Relaxed structures from a DFT study of B substituting for Si at the (101) twin boundary in MnP-type NiSi

They can include metastable forms and reference structures, such as a clean host or a free molecule. Learned potentials proposed many of the starting structures, and made any amorphous part.

A slab (1 B, 112 Ni and 111 Si atoms), relaxed in r2SCAN with the first 40 atoms held:
224
Lattice="6.6893 7.5588 0 -6.6893 7.5588 0 0 0 38.27" pbc="T T F"
Ni -0.835 4.032 16.086
Ni -0.835 11.591 16.086
Ni 2.51 3.987 16.232
Si -2.513 5.596 16.167
Si 0.843 5.596 16.166
Si 4.176 5.596 16.167
Ni 2.51 11.546 16.232
Si 0.843 13.155 16.166
Ni -5.717 7.916 16.297
Ni -2.641 7.917 16.297
Ni 0.972 7.916 16.297
Ni 4.048 7.916 16.297
Ni -2.233 2.606 17.647
Ni 0.563 2.605 17.648
Ni -2.233 10.165 17.647
Ni 0.563 10.163 17.648
Si -0.835 8.24 17.679
Si 5.854 8.24 17.679
Si -4.179 8.942 17.774
Si 2.51 8.942 17.774
Si -4.178 5.164 18.203
Si 2.511 5.164 18.203
Si -0.835 4.461 18.295
Ni -2.232 6.383 18.331
Ni 0.562 6.382 18.329
Ni 4.457 6.383 18.331
Si -0.835 12.02 18.295
Ni 0.562 13.941 18.329
Ni -2.638 4.144 19.686
Ni 0.971 4.143 19.681
Ni -2.638 11.704 19.686
Ni 0.971 11.702 19.681
Si 0.845 1.825 19.814
Ni -4.18 7.777 19.752
Ni 2.509 7.777 19.752
Si -2.514 9.383 19.81
Si 0.845 9.383 19.814
Si 4.175 9.383 19.81
Ni -0.833 7.823 19.89
Ni 5.856 7.823 19.89
Ni 2.571 3.579 6.503
Ni 4.178 7.412 6.53
Ni -0.899 11.139 6.5
Si -3.936 5.366 6.593
Si -1.082 5.364 6.594
Si 2.405 5.865 6.561
Ni -5.429 7.102 6.557
Ni 0.412 7.1 6.556
Ni -2.509 7.155 6.592
Si -0.732 13.424 6.56
Si -0.514 0.987 6.947
Ni -1.214 3.123 6.864
Ni 2.879 10.685 6.864
Si 2.181 8.547 6.954
Si -4.028 8.891 6.959
Si -0.988 8.893 6.951
Si 0.826 3.103 7.817
Si 0.841 10.662 7.818
Si -2.507 10.728 7.923
B -2.511 3.471 8.257
Si 4.184 6.426 8.508
Ni 4.181 8.875 8.541
Si -2.508 6.187 8.624
Si 0.749 6.21 8.578
Si 0.919 13.773 8.579
Ni 2.53 4.788 8.713
Ni -0.856 12.345 8.715
Ni -0.845 4.601 8.839
Ni -5.702 8.485 8.758
Ni -2.5 8.509 8.792
Ni 0.67 8.482 8.758
Ni 2.514 12.163 8.839
Ni 0.896 3.193 10.149
Ni 2.478 6.946 10.102
Ni 5.882 6.944 10.111
Si -0.808 1.638 10.229
Ni -2.512 3.2 10.224
Ni -4.148 6.889 10.183
Ni -0.87 6.885 10.19
Si 2.473 9.2 10.218
Ni -2.507 10.79 10.19
Ni 0.772 10.752 10.15
Si -4.14 9.166 10.332
Si -0.877 9.158 10.351
Si 2.518 4.743 10.959
Si -0.845 12.297 10.967
Si -0.81 4.681 11.052
Si 2.485 12.247 11.05
Si -5.85 6.634 11.711
Si 0.829 6.636 11.71
Si 4.182 6.673 11.668
Si -2.507 6.602 11.751
Si 0.848 2.178 12.259
Si -2.507 9.746 12.304
Si 0.822 9.738 12.263
Si 4.185 9.703 12.281
Ni 2.493 8.163 12.419
Ni -0.842 8.149 12.504
Ni -4.175 8.15 12.459
Ni 5.871 8.16 12.46
Ni -2.516 12.018 12.533
Ni -2.511 4.399 12.579
Ni 0.882 4.431 12.561
Ni 0.804 11.989 12.562
Ni -0.826 2.782 13.841
Ni 2.499 10.378 13.846
Ni -4.182 10.387 13.857
Ni -0.836 10.351 13.852
Ni -5.859 6.648 13.981
Ni -2.503 6.637 13.998
Ni 0.833 6.649 13.981
Ni 4.183 6.649 13.958
Si -0.825 5.073 14.112
Si -0.848 12.646 14.121
Si -4.189 5.069 14.173
Si 2.517 5.082 14.182
Si -4.18 8.184 14.68
Si 2.51 8.182 14.661
Si -0.836 8.149 14.807
Si 5.853 8.145 14.783
Si 0.833 2.522 15.407
Si -2.506 10.082 15.406
Si 0.836 10.082 15.405
Si 4.184 10.081 15.397
Si -2.505 6.311 20.572
Si 0.833 6.308 20.57
Si 4.184 6.311 20.572
Si 0.834 13.867 20.57
Si -0.834 4.372 21.178
Si -0.834 11.931 21.178
Si 2.508 4.408 21.302
Si 2.508 11.967 21.302
Si -4.18 8.863 21.81
Si 2.509 8.863 21.81
Si -0.835 1.306 21.867
Si -0.836 8.865 21.867
Ni -2.504 2.869 22.01
Ni 0.832 2.871 22.004
Ni -2.504 10.428 22.01
Ni 0.832 10.43 22.004
Ni -4.183 6.613 22.123
Ni -0.834 6.577 22.129
Ni 2.506 6.613 22.123
Ni -0.833 14.136 22.128
Ni -5.846 8.218 23.443
Ni -2.513 8.217 23.439
Ni 0.844 8.218 23.443
Ni 4.177 8.217 23.438
Ni -0.828 4.377 23.489
Ni 2.505 4.378 23.531
Ni -0.828 11.936 23.489
Ni 2.505 11.937 23.531
Si -2.505 5.951 23.669
Si 0.837 5.966 23.692
Si 4.184 5.951 23.668
Si 0.837 13.525 23.692
Si -2.506 2.861 24.275
Si 0.835 2.862 24.274
Si -2.506 10.42 24.275
Si 0.834 10.42 24.274
Si -0.828 0.939 25.005
Si -4.186 8.504 25.01
Si -0.828 8.498 25.005
Si 2.504 8.504 25.01
Si -4.188 5.414 25.646
Si -0.829 5.406 25.632
Si 2.501 5.414 25.646
Si -0.83 12.965 25.632
Ni -0.837 3.151 25.838
Ni 2.509 3.155 25.843
Ni -5.855 6.989 25.838
Ni -2.508 6.995 25.758
Ni 0.834 6.989 25.838
Ni 4.182 6.995 25.758
Ni -0.837 10.71 25.838
Ni 2.509 10.714 25.843
Ni -2.505 4.741 27.177
Ni 4.184 4.741 27.177
Ni 0.837 4.795 27.214
Ni 0.837 12.354 27.214
Ni -4.194 8.473 27.277
Ni -0.82 8.473 27.276
Ni 2.496 8.473 27.277
Ni 5.869 8.473 27.276
Si 0.837 2.509 27.405
Si -2.508 10.057 27.443
Si 0.837 10.068 27.405
Si 4.182 10.057 27.443
Si -2.506 6.924 27.981
Si 4.183 6.924 27.981
Si -5.853 6.981 28.199
Si 0.837 6.981 28.199
Si -4.162 5.039 28.789
Si -0.852 5.039 28.79
Si 2.528 5.039 28.789
Si -0.853 12.598 28.791
Si -0.847 1.983 29.342
Si -4.171 9.541 29.347
Si -0.847 9.542 29.341
Si 2.519 9.54 29.348
Ni 0.837 3.505 29.448
Ni 0.837 11.064 29.448
Ni -2.509 3.544 29.616
Ni -2.509 11.102 29.617
Ni -3.929 7.232 29.693
Ni -1.085 7.233 29.693
Ni 2.759 7.232 29.692
Ni 5.605 7.233 29.693
Ni -0.413 5.071 30.995
Ni 2.089 5.072 30.994
Si -2.506 5.747 30.986
Si 4.183 5.747 30.985
Ni -0.413 12.63 30.995
Ni 2.09 12.631 30.993
Si -5.852 7.019 31.05
Si 0.837 7.019 31.05
Si -2.504 8.932 31.165
Si 4.185 8.932 31.166
Ni -0.339 1.404 31.417
Ni -4.668 8.957 31.426
Ni -0.339 8.963 31.417
Ni 2.021 8.956 31.427
Si 0.844 3.301 31.796
Si 0.845 10.859 31.796

A slab (1 B, 112 Ni and 111 Si atoms), relaxed in r2SCAN with the first 40 atoms held:
224
Lattice="6.6893 7.5588 0 -6.6893 7.5588 0 0 0 38.27" pbc="T T F"
Ni -0.835 4.032 16.086
Ni -0.835 11.591 16.086
Ni 2.51 3.987 16.232
Si -2.513 5.596 16.167
Si 0.843 5.596 16.166
Si 4.176 5.596 16.167
Ni 2.51 11.546 16.232
Si 0.843 13.155 16.166
Ni -5.717 7.916 16.297
Ni -2.641 7.917 16.297
Ni 0.972 7.916 16.297
Ni 4.048 7.916 16.297
Ni -2.233 2.606 17.647
Ni 0.563 2.605 17.648
Ni -2.233 10.165 17.647
Ni 0.563 10.163 17.648
Si -0.835 8.24 17.679
Si 5.854 8.24 17.679
Si -4.179 8.942 17.774
Si 2.51 8.942 17.774
Si -4.178 5.164 18.203
Si 2.511 5.164 18.203
Si -0.835 4.461 18.295
Ni -2.232 6.383 18.331
Ni 0.562 6.382 18.329
Ni 4.457 6.383 18.331
Si -0.835 12.02 18.295
Ni 0.562 13.941 18.329
Ni -2.638 4.144 19.686
Ni 0.971 4.143 19.681
Ni -2.638 11.704 19.686
Ni 0.971 11.702 19.681
Si 0.845 1.825 19.814
Ni -4.18 7.777 19.752
Ni 2.509 7.777 19.752
Si -2.514 9.383 19.81
Si 0.845 9.383 19.814
Si 4.175 9.383 19.81
Ni -0.833 7.823 19.89
Ni 5.856 7.823 19.89
Ni -0.835 3.483 6.493
Ni 2.509 3.481 6.496
Si -4.18 5.721 6.549
Si 2.51 5.721 6.549
Ni -5.849 7.28 6.548
Ni -2.511 7.28 6.548
Ni 0.841 7.28 6.548
Ni 4.179 7.28 6.549
Ni -0.835 11.041 6.493
Ni 2.509 11.039 6.496
Si -0.836 5.726 6.551
Si -0.835 13.283 6.551
Si -0.835 1.274 7.085
Si -4.181 8.833 7.094
Si -0.836 8.832 7.086
Si 2.509 8.833 7.094
Si -2.506 3.148 7.88
Si 0.835 3.148 7.88
Si -2.506 10.707 7.88
Si 0.835 10.706 7.88
Si -2.506 6.268 8.539
Si 0.837 6.268 8.538
Si 4.184 6.268 8.539
Si 0.837 13.827 8.538
Ni -0.835 4.717 8.748
Ni 2.51 4.717 8.748
Ni -0.835 12.275 8.749
Ni 2.51 12.276 8.748
Ni 0.831 0.975 8.788
Ni -2.503 8.534 8.788
Ni 0.832 8.534 8.788
Ni 4.187 8.534 8.788
Ni -4.18 6.922 10.15
Ni 2.51 6.922 10.15
Ni -2.508 3.211 10.178
Ni 0.836 3.211 10.178
Ni -0.835 6.92 10.156
Ni 5.854 6.92 10.156
Ni -2.508 10.77 10.178
Ni 0.836 10.77 10.178
Si -0.837 1.619 10.32
Si -4.181 9.183 10.303
Si -0.837 9.178 10.319
Si 2.509 9.183 10.303
Si -0.834 4.714 10.988
Si 2.511 4.72 10.983
Si -0.834 12.273 10.988
Si 2.511 12.278 10.983
Si -5.854 6.638 11.704
Si -2.505 6.638 11.705
Si 0.836 6.638 11.704
Si 4.184 6.638 11.705
Si 0.837 2.176 12.283
Si -2.505 9.734 12.283
Si 0.837 9.735 12.283
Si 4.184 9.734 12.283
Ni -4.18 8.158 12.445
Ni 2.51 8.158 12.445
Ni -0.834 8.156 12.487
Ni 5.856 8.156 12.488
Ni -2.512 4.431 12.55
Ni 0.845 4.431 12.551
Ni -2.512 11.989 12.55
Ni 0.845 11.99 12.551
Ni -0.836 2.787 13.848
Ni -0.836 10.346 13.848
Ni -4.18 10.383 13.854
Ni 2.509 10.383 13.854
Ni -5.858 6.643 13.975
Ni -2.504 6.643 13.975
Ni 0.832 6.643 13.975
Ni 4.186 6.643 13.975
Si -0.835 5.077 14.112
Si -0.835 12.636 14.112
Si -4.18 5.074 14.173
Si 2.51 5.075 14.173
Si -4.18 8.181 14.673
Si 2.51 8.181 14.673
Si -0.835 8.146 14.798
Si 5.854 8.145 14.798
Si 0.835 2.522 15.405
Si -2.506 10.081 15.405
Si 0.834 10.081 15.405
Si 4.183 10.081 15.405
Si -2.505 6.311 20.571
Si 0.836 6.308 20.571
Si 4.185 6.31 20.572
Si 0.831 13.867 20.571
Si -0.832 4.374 21.175
Si -0.836 11.932 21.183
Si 2.511 4.409 21.306
Si 2.507 11.969 21.299
Si -4.175 8.862 21.812
Si 2.507 8.862 21.806
Si -0.832 1.306 21.865
Si -0.84 8.862 21.87
Ni -2.503 2.871 21.993
Ni 0.836 2.87 22.003
Ni -2.503 10.429 22.018
Ni 0.829 10.428 22.003
Ni -4.182 6.611 22.124
Ni -0.834 6.574 22.128
Ni 2.511 6.611 22.127
Ni -0.838 14.135 22.132
Ni -5.84 8.217 23.44
Ni -2.511 8.222 23.448
Ni 0.84 8.216 23.44
Ni 4.178 8.204 23.425
Ni -0.834 4.379 23.485
Ni 2.511 4.379 23.538
Ni -0.831 11.937 23.497
Ni 2.511 11.939 23.526
Si -2.505 5.96 23.677
Si 0.839 5.962 23.689
Si 4.186 5.957 23.704
Si 0.836 13.522 23.689
Si -2.506 2.849 24.252
Si 0.837 2.857 24.267
Si -2.504 10.424 24.294
Si 0.833 10.414 24.267
Si -4.185 8.503 25.027
Si -0.827 8.498 25.022
Si 2.525 8.482 24.992
Si 5.842 8.477 24.987
Si -4.185 5.422 25.638
Si -0.831 5.415 25.624
Si -0.824 12.961 25.645
Si 2.498 5.411 25.659
Ni -0.834 3.152 25.812
Ni -5.858 6.994 25.823
Ni -2.507 7.004 25.779
Ni 0.839 6.994 25.823
Ni -0.817 10.704 25.848
Ni 2.508 10.714 25.818
Ni 2.491 3.149 25.852
Ni 4.184 6.96 25.865
Ni -2.504 4.793 27.173
Ni 0.816 4.781 27.202
Ni 4.185 4.761 27.183
Ni 2.586 8.437 27.231
Ni 5.783 8.438 27.231
Ni 0.859 12.339 27.202
Ni -4.195 8.503 27.3
Ni -0.818 8.502 27.301
Si 0.798 2.482 27.401
Si 0.877 10.04 27.401
Si 4.184 10.099 27.353
Si -2.506 10.08 27.462
B 4.183 6.882 27.901
Si -2.506 6.977 28.028
Si -5.903 7.006 28.157
Si 0.889 7.006 28.158
Si 2.538 5.07 28.709
Si -0.861 12.629 28.71
Si -4.178 5.101 28.788
Si -0.835 5.101 28.789
Si -0.977 1.978 29.224
Si 2.653 9.536 29.223
Ni 0.747 3.499 29.44
Si -4.208 9.579 29.416
Si -0.807 9.58 29.416
Ni 0.93 11.057 29.441
Ni 2.858 7.237 29.479
Ni 5.507 7.237 29.479
Ni -2.508 3.666 29.567
Ni -4.053 7.259 29.645
Ni -0.96 7.26 29.646
Ni -2.508 11.146 29.574
Si -2.506 5.819 30.83
Ni 2.155 5.103 30.887
Ni -0.478 12.661 30.887
Ni -0.35 5.154 31.008
Si -5.992 7.084 30.981
Si 0.98 7.086 30.982
Ni 2.027 12.711 31.008
Ni -0.369 1.563 31.23
Si 4.184 5.967 31.176
Ni 2.047 9.123 31.23
Si 4.183 8.354 31.328
Si -2.506 9.456 31.296
Ni -4.647 8.903 31.499
Ni -0.366 8.904 31.498
Si 1.018 3.328 31.729
Si 0.658 10.886 31.73

A slab (112 Ni and 112 Si atoms), relaxed in r2SCAN with the first 40 atoms held:
224
Lattice="6.6893 7.5588 0 -6.6893 7.5588 0 0 0 38.27" pbc="T T F"
Ni -0.835 4.032 16.086
Ni -0.835 11.591 16.086
Ni 2.51 3.987 16.232
Si -2.513 5.596 16.167
Si 0.843 5.596 16.166
Si 4.176 5.596 16.167
Ni 2.51 11.546 16.232
Si 0.843 13.155 16.166
Ni -5.717 7.916 16.297
Ni -2.641 7.917 16.297
Ni 0.972 7.916 16.297
Ni 4.048 7.916 16.297
Ni -2.233 2.606 17.647
Ni 0.563 2.605 17.648
Ni -2.233 10.165 17.647
Ni 0.563 10.163 17.648
Si -0.835 8.24 17.679
Si 5.854 8.24 17.679
Si -4.179 8.942 17.774
Si 2.51 8.942 17.774
Si -4.178 5.164 18.203
Si 2.511 5.164 18.203
Si -0.835 4.461 18.295
Ni -2.232 6.383 18.331
Ni 0.562 6.382 18.329
Ni 4.457 6.383 18.331
Si -0.835 12.02 18.295
Ni 0.562 13.941 18.329
Ni -2.638 4.144 19.686
Ni 0.971 4.143 19.681
Ni -2.638 11.704 19.686
Ni 0.971 11.702 19.681
Si 0.845 1.825 19.814
Ni -4.18 7.777 19.752
Ni 2.509 7.777 19.752
Si -2.514 9.383 19.81
Si 0.845 9.383 19.814
Si 4.175 9.383 19.81
Ni -0.833 7.823 19.89
Ni 5.856 7.823 19.89
Ni -0.835 3.483 6.493
Ni 2.51 3.482 6.497
Si -4.179 5.722 6.548
Si 2.51 5.722 6.548
Ni -5.848 7.281 6.548
Ni -2.51 7.281 6.549
Ni 0.841 7.281 6.548
Ni 4.179 7.281 6.549
Ni -0.835 11.043 6.493
Ni 2.509 11.04 6.497
Si -0.835 5.726 6.55
Si -0.835 13.285 6.55
Si -0.835 1.275 7.085
Si -4.18 8.834 7.094
Si -0.835 8.834 7.085
Si 2.509 8.834 7.094
Si -2.506 3.149 7.88
Si 0.836 3.149 7.88
Si -2.506 10.708 7.88
Si 0.836 10.708 7.88
Si -2.506 6.269 8.539
Si 0.837 6.269 8.538
Si 4.184 6.269 8.539
Si 0.837 13.828 8.538
Ni -0.834 4.717 8.748
Ni 2.51 4.718 8.748
Ni -0.834 12.276 8.748
Ni 2.51 12.277 8.748
Ni 0.832 0.976 8.788
Ni -2.502 8.535 8.788
Ni 0.832 8.535 8.788
Ni 4.187 8.535 8.788
Ni -4.18 6.923 10.15
Ni 2.51 6.923 10.15
Ni -2.508 3.212 10.178
Ni 0.836 3.212 10.178
Ni -0.835 6.92 10.156
Ni 5.854 6.92 10.156
Ni -2.508 10.771 10.178
Ni 0.836 10.771 10.178
Si -0.836 1.62 10.32
Si -4.181 9.184 10.303
Si -0.836 9.179 10.32
Si 2.509 9.184 10.303
Si -4.178 4.72 10.983
Si -0.834 4.715 10.988
Si 2.511 4.72 10.983
Si -0.834 12.274 10.988
Si -5.854 6.638 11.704
Si -2.505 6.639 11.705
Si 0.836 6.638 11.704
Si 4.184 6.639 11.705
Si 0.837 2.177 12.283
Si -2.505 9.735 12.283
Si 0.837 9.736 12.283
Si 4.184 9.735 12.283
Ni -4.179 8.158 12.445
Ni 2.51 8.158 12.445
Ni -0.833 8.156 12.487
Ni 5.856 8.156 12.487
Ni -2.512 4.431 12.55
Ni 0.845 4.432 12.551
Ni -2.512 11.99 12.55
Ni 0.845 11.991 12.551
Ni -0.836 2.787 13.848
Ni -0.836 10.346 13.848
Ni -4.18 10.383 13.854
Ni 2.509 10.383 13.854
Ni -5.858 6.643 13.975
Ni -2.504 6.643 13.975
Ni 0.832 6.644 13.975
Ni 4.186 6.643 13.975
Si -0.835 5.078 14.112
Si -0.835 12.636 14.112
Si -4.18 5.075 14.173
Si 2.51 5.075 14.173
Si -4.18 8.181 14.673
Si 2.51 8.181 14.673
Si -0.835 8.146 14.798
Si 5.854 8.146 14.798
Si 0.835 2.522 15.406
Si -2.506 10.081 15.405
Si 0.834 10.081 15.405
Si 4.183 10.081 15.405
Si -2.505 6.309 20.571
Si 0.83 6.307 20.57
Si 4.185 6.311 20.573
Si 0.837 13.866 20.569
Si -0.834 4.371 21.18
Si -0.833 11.931 21.178
Si 2.508 4.409 21.303
Si 2.508 11.966 21.303
Si -4.173 8.861 21.81
Si 2.504 8.862 21.808
Si -0.828 1.305 21.866
Si -0.843 8.863 21.868
Ni -2.503 2.867 22.002
Ni 0.837 2.869 22.006
Ni -2.504 10.43 22.016
Ni 0.828 10.428 22.005
Ni -4.179 6.61 22.125
Ni -0.837 6.575 22.13
Ni 2.501 6.612 22.122
Ni -0.828 14.135 22.127
Ni -5.828 8.216 23.44
Ni 0.826 8.215 23.44
Ni 4.178 8.212 23.421
Ni -0.833 4.375 23.492
Ni 2.504 4.374 23.532
Ni -2.512 8.219 23.45
Ni -0.826 11.933 23.489
Ni 2.51 11.935 23.533
Si 4.185 5.943 23.656
Si -2.506 5.956 23.682
Si 0.834 5.962 23.694
Si 0.84 13.521 23.693
Si -2.506 2.853 24.262
Si 0.843 2.858 24.273
Si -2.505 10.423 24.289
Si 0.826 10.416 24.272
Si -0.824 0.932 24.975
Si -4.18 8.502 25.033
Si -0.834 8.497 25.028
Si 2.501 8.497 24.979
Si -4.184 5.415 25.648
Si -0.832 5.407 25.635
Si 2.498 5.405 25.65
Si -0.826 12.956 25.635
Ni 4.182 6.987 25.735
Ni -0.833 3.147 25.824
Ni -5.852 6.989 25.831
Ni -2.507 6.996 25.787
Ni 0.832 6.989 25.832
Ni 2.505 10.709 25.83
Ni 2.503 3.148 25.859
Ni -0.83 10.704 25.855
Ni -2.505 4.774 27.186
Ni 0.82 4.784 27.217
Ni 2.506 8.465 27.23
Ni 5.86 8.465 27.231
Ni -2.505 12.28 27.186
Ni 0.854 12.342 27.216
Ni -4.194 8.491 27.308
Ni -0.82 8.491 27.309
Si 0.828 2.505 27.422
Si 0.846 10.063 27.422
Si 4.183 10.076 27.385
Si -2.507 10.054 27.483
Si 4.183 6.909 27.939
Si -2.507 6.957 28.032
Si -5.865 6.987 28.182
Si 0.85 6.988 28.182
Si 2.507 5.028 28.774
Si -4.173 5.08 28.81
Si -0.841 5.08 28.811
Si -0.831 12.586 28.774
Si -0.952 1.969 29.261
Si 2.627 9.528 29.259
Si -4.203 9.558 29.432
Si -0.814 9.559 29.432
Ni 0.759 3.491 29.473
Ni 0.916 11.05 29.473
Ni -2.508 3.635 29.586
Ni 2.74 7.239 29.612
Ni 5.624 7.24 29.612
Ni -2.509 11.125 29.604
Ni -4.013 7.243 29.68
Ni -1.002 7.244 29.681
Si -2.507 5.787 30.875
Ni -0.37 5.119 31.037
Ni 2.139 5.095 30.956
Ni -0.464 12.654 30.955
Ni 2.045 12.676 31.037
Si -5.925 7.061 31.068
Si 0.911 7.062 31.068
Si 4.182 5.952 31.239
Ni -0.362 1.54 31.282
Ni 2.037 9.102 31.28
Si -2.507 9.417 31.321
Si 4.181 8.359 31.392
Ni -4.645 8.913 31.52
Ni -0.37 8.913 31.521
Si 0.992 3.32 31.781
Si 0.68 10.879 31.781
